Relaxed structures: P-62m TaN(10-11) on P6/mmm ScB2(10-11)

3 cells of TaN(10-11) on 6 of ScB2(10-11), with [01-1-1] along [1-210]; the film is strained by +1.9% and −1.1% in the plane and +0.0% along its normal. The learned potential PET-MAD placed the film on the substrate, for up to three pairs of terminations. DFT then relaxed up to 6 Å on each side of the interface, with the rest of the substrate held and the rest of the film rigid, and the same atoms of each slab alone.

The interface (72 B, 45 N, 36 Sc and 45 Ta atoms), relaxed in r2SCAN+rVV10:
198
Lattice="-9.4299 0 0 -3.1433 -8.9147 0 0 0 38.4" pbc="T T F"
B -9.427 -6.381 7.159
B -6.284 -6.381 7.159
B -3.14 -6.381 7.159
B -7.855 -1.923 7.159
B -4.712 -1.923 7.159
B -1.569 -1.923 7.159
Sc -11.001 -8.286 7.251
Sc -7.858 -8.286 7.251
Sc -4.715 -8.286 7.251
Sc -9.43 -3.828 7.251
Sc -6.286 -3.828 7.251
Sc -3.143 -3.828 7.251
B -10.998 -5.813 7.616
B -7.855 -5.813 7.616
B -4.712 -5.813 7.616
B -9.427 -1.355 7.616
B -6.283 -1.355 7.616
B -3.14 -1.355 7.616
B -11 -4.643 9.086
B -7.857 -4.643 9.086
B -4.714 -4.643 9.086
B -9.429 -0.185 9.086
B -6.285 -0.185 9.086
B -3.142 -0.185 9.086
Sc -9.43 -6.617 9.508
Sc -6.287 -6.617 9.508
Sc -3.143 -6.617 9.508
Sc -7.858 -2.159 9.508
Sc -4.715 -2.159 9.508
Sc -1.572 -2.159 9.508
B -11.002 -8.574 9.794
B -7.859 -8.574 9.794
B -4.715 -8.574 9.794
B -9.43 -4.117 9.794
B -6.287 -4.117 9.794
B -3.144 -4.117 9.794
B -11 -7.487 11.253
B -7.857 -7.487 11.253
B -4.714 -7.487 11.253
B -9.429 -3.029 11.253
B -6.285 -3.029 11.253
B -3.142 -3.029 11.253
Sc -11.002 -4.974 11.604
Sc -7.859 -4.974 11.604
Sc -4.716 -4.974 11.604
Sc -9.431 -0.516 11.604
Sc -6.287 -0.516 11.604
Sc -3.144 -0.516 11.604
B -9.43 -6.939 11.961
B -6.287 -6.939 11.961
B -3.143 -6.939 11.961
B -7.858 -2.482 11.961
B -4.715 -2.482 11.961
B -1.572 -2.482 11.961
B -9.43 -5.831 13.398
B -6.287 -5.831 13.398
B -3.143 -5.831 13.398
B -7.858 -1.373 13.398
B -4.715 -1.373 13.398
B -1.572 -1.373 13.398
Sc -10.996 -7.777 13.782
Sc -7.868 -7.775 13.781
Sc -4.716 -7.772 13.76
Sc -9.438 -3.325 13.764
Sc -6.28 -3.318 13.765
Sc -3.14 -3.331 13.781
B -11.002 -5.291 14.133
B -7.87 -5.282 14.11
B -4.704 -5.279 14.118
B -9.432 -0.806 14.101
B -6.279 -0.809 14.107
B -3.152 -0.819 14.101
B -6.295 -8.617 15.528
B -3.142 -8.604 15.539
B -7.861 -4.165 15.506
B -9.433 -8.637 15.568
B -4.701 -4.175 15.557
B -1.575 -4.189 15.559
Sc -7.851 -1.653 15.85
Sc -6.314 -6.113 15.851
Sc -4.698 -1.671 15.918
Sc -1.582 -1.652 15.857
Sc -9.442 -6.145 16.02
Sc -3.123 -6.134 15.998
B -4.722 -8.061 16.246
B -9.452 -3.633 16.238
B -6.262 -3.601 16.249
B -10.997 -8.089 16.275
B -7.87 -8.107 16.299
B -3.117 -3.642 16.288
B -9.423 -2.42 17.546
B -4.802 -6.866 17.585
B -6.296 -2.497 17.695
B -3.089 -2.497 17.679
B -10.98 -7.06 17.78
B -7.86 -7.003 17.818
Sc -7.891 -4.392 17.929
Sc -6.247 -8.877 17.986
Sc -3.22 -8.878 18.093
Sc -4.725 -4.419 18.064
B -7.914 -1.909 18.137
B -1.506 -1.947 18.2
Sc -6.262 -0.117 18.167
B -6.307 -6.308 18.28
Sc -10.913 -4.432 18.357
B -4.621 -1.929 18.361
B -9.461 -6.604 18.549
B -3.224 -6.432 18.464
N -4.423 -0.965 19.542
N -3.356 -7.142 19.792
N -8.487 -4.116 19.873
Ta -2.572 -1.958 20.194
Ta -10.858 -7.765 20.282
Ta -6.653 -4.998 20.395
Ta -8.583 -2.177 20.418
Ta -7.639 -8.001 20.546
N -1.819 -4.054 20.592
N -6.978 -0.926 20.635
Ta -3.437 -5.253 20.683
N -5.949 -6.945 20.794
Ta -5.393 -2.302 20.995
Ta -4.392 -8.331 21.083
Ta -9.537 -5.357 21.066
N -0.864 -1.563 21.5
N -9.255 -7.451 21.649
N -5.072 -4.504 21.674
N -11.882 -8.296 22.14
N -3.51 -2.342 22.108
N -7.681 -5.299 22.229
Ta -1.611 -3.285 22.612
Ta -5.792 -6.248 22.74
Ta -6.855 -0.297 22.659
N -5.057 -8.288 23.117
Ta -2.502 -6.492 23.097
N -10.296 -5.294 23.098
Ta -7.731 -3.479 23.104
N -6.084 -2.297 23.063
Ta -3.569 -0.547 23.065
Ta -8.645 -6.669 23.512
Ta -4.438 -3.688 23.485
Ta -9.687 -0.754 23.46
N -8.376 -8.776 24.03
N -9.429 -2.837 24.012
N -4.172 -5.811 24.061
N -6.769 -6.617 24.602
N -2.57 -3.631 24.558
N -7.821 -0.67 24.568
Ta -4.866 -7.566 25.126
Ta -10.117 -4.574 25.106
Ta -5.92 -1.605 25.108
Ta -11.022 -7.777 25.519
N -9.362 -6.608 25.521
Ta -6.831 -4.806 25.519
N -5.171 -3.636 25.521
Ta -2.64 -1.834 25.519
N -0.98 -0.665 25.521
Ta -7.715 -7.987 25.927
Ta -3.524 -5.016 25.927
Ta -8.763 -2.044 25.927
N -3.259 -7.117 26.475
N -8.498 -4.146 26.475
N -4.307 -1.174 26.475
N -5.839 -7.914 27.006
N -11.078 -4.943 27.006
N -6.887 -1.971 27.006
Ta -3.963 -8.86 27.566
Ta -9.201 -5.888 27.566
Ta -5.01 -2.916 27.566
N -8.445 -7.909 27.96
Ta -5.887 -6.13 27.976
N -4.254 -4.938 27.96
Ta -1.696 -3.159 27.976
N -9.493 -1.966 27.96
Ta -6.935 -0.187 27.976
Ta -2.605 -6.315 28.368
Ta -7.844 -3.344 28.368
Ta -3.652 -0.372 28.368
N -11.773 -8.41 28.894
N -7.582 -5.439 28.894
N -3.391 -2.467 28.894
N -10.155 -6.2 29.473
N -5.963 -3.228 29.473
N -1.772 -0.257 29.473
Ta -8.233 -7.305 29.995
Ta -4.042 -4.333 29.995
Ta -9.281 -1.362 29.995
Ta -5.072 -7.31 30.381
Ta -10.31 -4.338 30.381
Ta -6.119 -1.367 30.381
N -3.329 -6.335 30.47
N -8.568 -3.364 30.47
N -4.377 -0.392 30.47
Ta -11.09 -7.72 30.661
Ta -6.899 -4.748 30.661
Ta -2.708 -1.776 30.661
N -6.72 -6.627 31.267
N -2.529 -3.655 31.267
N -7.768 -0.684 31.267

The strained slab of P-62m TaN(10-11) alone (45 N and 45 Ta atoms), relaxed in r2SCAN+rVV10:
90
Lattice="-9.4299 0 0 -3.1433 -8.9147 0 0 0 25.6" pbc="T T F"
N -3.249 -7.024 7.088
N -8.488 -4.053 7.088
N -4.297 -1.081 7.088
Ta -10.962 -7.828 7.642
Ta -6.77 -4.857 7.641
Ta -2.579 -1.885 7.642
N -5.996 -6.922 7.909
N -1.805 -3.95 7.909
N -7.044 -0.979 7.91
Ta -7.534 -8.213 7.963
Ta -3.342 -5.241 7.963
Ta -8.581 -2.27 7.963
Ta -4.364 -8.282 8.3
Ta -9.603 -5.311 8.3
Ta -5.412 -2.339 8.3
N -9.236 -7.477 8.892
N -5.045 -4.506 8.892
N -0.854 -1.534 8.891
N -11.851 -8.257 9.427
N -7.66 -5.285 9.427
N -3.468 -2.314 9.427
Ta -5.768 -6.235 9.949
Ta -1.577 -3.263 9.949
Ta -6.816 -0.292 9.949
N -5.006 -8.247 10.366
Ta -2.472 -6.442 10.373
N -10.245 -5.276 10.366
Ta -7.711 -3.471 10.373
N -6.054 -2.304 10.366
Ta -3.52 -0.499 10.373
Ta -8.61 -6.658 10.761
Ta -4.419 -3.687 10.761
Ta -9.658 -0.715 10.761
N -8.351 -8.757 11.322
N -4.16 -5.785 11.322
N -9.399 -2.814 11.322
N -6.739 -6.591 11.852
N -2.548 -3.619 11.852
N -7.787 -0.648 11.852
Ta -4.844 -7.534 12.389
Ta -10.083 -4.562 12.389
Ta -5.892 -1.591 12.389
Ta -10.992 -7.758 12.798
N -9.332 -6.589 12.8
Ta -6.801 -4.787 12.798
N -5.141 -3.618 12.8
Ta -2.61 -1.815 12.798
N -0.95 -0.646 12.8
Ta -7.685 -7.969 13.206
Ta -3.494 -4.997 13.206
Ta -8.733 -2.026 13.206
N -3.229 -7.098 13.754
N -8.468 -4.127 13.754
N -4.277 -1.155 13.754
N -5.809 -7.896 14.286
N -11.048 -4.924 14.286
N -6.857 -1.952 14.286
Ta -3.933 -8.841 14.845
Ta -9.172 -5.869 14.845
Ta -4.981 -2.898 14.845
N -8.416 -7.89 15.239
N -4.224 -4.919 15.239
N -9.463 -1.947 15.239
Ta -5.857 -6.112 15.255
Ta -1.666 -3.14 15.255
Ta -6.905 -0.169 15.255
Ta -2.575 -6.297 15.647
Ta -7.814 -3.325 15.647
Ta -3.623 -0.353 15.647
N -11.743 -8.392 16.173
N -7.552 -5.42 16.173
N -3.361 -2.449 16.173
N -10.125 -6.181 16.752
N -5.934 -3.209 16.752
N -1.743 -0.238 16.752
Ta -8.204 -7.286 17.274
Ta -4.012 -4.315 17.274
Ta -9.251 -1.343 17.274
Ta -5.042 -7.291 17.66
N -3.299 -6.317 17.749
Ta -10.281 -4.32 17.66
N -8.538 -3.345 17.749
Ta -6.09 -1.348 17.66
N -4.347 -0.373 17.749
Ta -11.06 -7.701 17.94
Ta -6.869 -4.729 17.94
Ta -2.678 -1.758 17.94
N -6.69 -6.608 18.547
N -2.499 -3.636 18.547
N -7.738 -0.665 18.547
